Relaxed structures: I-43d Bi4Ge3O12(100) on I-42d SiO2(001)

1 cell of Bi4Ge3O12(100) on 5 of SiO2(001), with [001] along [120]; the film is strained by +4.4% and +4.4% in the plane and −1.9% along its normal. The learned potential PET-MAD placed the film on the substrate, for up to three pairs of terminations. DFT then relaxed up to 6 Å on each side of the interface, with the rest of the substrate held and the rest of the film rigid, and the same atoms of each slab alone.

The strained slab of I-43d Bi4Ge3O12(100) alone (28 Bi, 21 Ge and 84 O atoms), relaxed in r2SCAN+rVV10:
133
Lattice="4.8856 9.7713 0 -9.7713 4.8856 0 0 0 34.56" pbc="T T F"
O -0.671 6.94 6.812
Ge -0.99 7.091 8.404
O -9.08 6.14 8.942
O -1.038 4.016 9.21
O -2.32 6.614 9.419
Bi 1.666 9.389 9.427
O 0.104 10.836 9.529
Bi 1.927 5.427 9.649
O 0.052 7.88 9.563
Ge -0.25 2.482 9.722
O -5.933 9.519 9.864
O -6.01 3.616 10.16
Bi -2.761 4.698 10.269
O -5.53 6.58 10.305
O 2.654 7.401 10.311
O -1.681 1.659 10.415
Bi -7.368 5.385 10.368
O 1.109 3.306 10.584
Ge -0.61 11.829 10.755
Ge -5.461 8.215 10.929
O -3.923 8.834 11.556
O 1.641 9.324 11.557
O -1.923 10.897 11.553
O 1.594 5.662 11.713
Bi -1.782 8.295 11.727
Bi -4.045 11.424 11.745
O -4.248 2.351 12.027
Ge 1.953 7.488 12.045
O -2.539 6.19 12.083
O -3.303 13.445 12.158
O -1.766 3.725 12.364
O -8.904 6.264 12.434
O -6.505 8.141 12.359
Bi -2.326 1.423 12.453
Bi 1.168 3.661 12.706
O 3.459 7.484 12.994
O 0.404 7.564 13.012
Ge -8.431 4.89 13.408
Ge -2.363 5.027 13.409
O -2.099 8.584 13.833
O -3.842 11.102 13.812
O -3.949 4.729 14.115
O -6.841 5.22 14.112
Bi -5.283 2.986 14.289
Bi -5.513 6.971 14.287
O -3.462 1.826 14.718
O -1.217 5.482 14.666
O -7.334 8.126 14.721
Ge -2.954 9.857 14.694
O -4.688 14.239 14.674
Bi -0.063 7.302 15.104
Bi -5.848 12.418 15.103
O 1.686 5.974 15.273
O 2.179 8.865 15.273
O -4.237 9.002 15.551
O -1.673 10.714 15.555
Ge 1.923 4.366 15.979
Ge 1.94 10.473 15.976
O -5.375 3.441 16.391
O -5.428 6.512 16.393
O -1.504 1.435 16.685
O 0.485 3.626 16.686
Bi -1.625 4.19 16.862
Bi -9.166 5.755 16.861
O -6.639 9.459 17.247
O 0.734 10.265 17.247
Ge -5.398 4.976 17.262
O -0.921 6.22 17.277
O -4.997 13.503 17.274
Bi -4.616 8.745 17.659
Bi -1.294 10.973 17.661
O -1.86 8.867 17.836
O -4.048 10.855 17.835
O -6.931 4.947 18.134
O -3.861 5.003 18.131
Ge -1.124 7.428 18.547
Ge -4.786 12.295 18.543
O 0.345 1.245 18.97
O -1.365 3.811 18.968
O 3.38 7.172 19.249
O 0.487 7.663 19.246
Bi 2.045 5.429 19.422
Bi 1.815 9.413 19.421
Ge -0.511 2.529 19.828
O -2.245 6.91 19.807
O -3.66 12.81 19.8
O -5.905 9.155 19.851
O -0.005 10.569 19.855
Bi -7.391 4.86 20.238
Bi -3.406 5.089 20.237
O -5.643 3.531 20.407
O -5.15 6.422 20.407
O -1.794 1.673 20.685
O 0.77 3.386 20.689
Ge -5.467 8.016 21.113
Ge -0.444 11.721 21.112
O 1.985 5.887 21.529
O 2.08 8.928 21.519
Bi -1.819 8.176 21.818
O -4.075 8.545 22.025
Bi -4.05 11.657 22.069
O -2.276 6.083 22.179
O -1.733 11.112 22.171
O -4.158 2.123 22.427
O -6.666 7.768 22.378
Ge 2.008 7.381 22.484
O -3.125 13.597 22.513
Bi -2.075 1.358 22.795
Bi 1.065 3.623 22.761
O 0.188 7.75 22.82
O 0.538 1.507 22.984
O -1.524 3.496 22.966
O 3.84 7.695 22.971
Ge -2.146 5.027 23.605
Ge -8.318 5.078 23.78
O -2.17 8.243 23.948
O -3.825 11.004 24.111
O 1.928 6.683 24.215
Bi -4.986 6.913 24.171
O -3.772 5.085 24.263
Bi -0.776 12.095 24.268
O -6.76 5.591 24.402
O -0.839 5.5 24.659
Ge -2.998 9.587 24.816
Bi -0.038 7.415 24.888
O -4.447 14.15 24.992
O -3.719 1.859 25.061
O 2.355 9.225 25.063
Bi -5.846 12.538 25.098
O -1.481 10.387 25.341
O -4.229 8.631 25.577
Ge 1.656 10.376 26.169
O 1.516 10.245 27.784
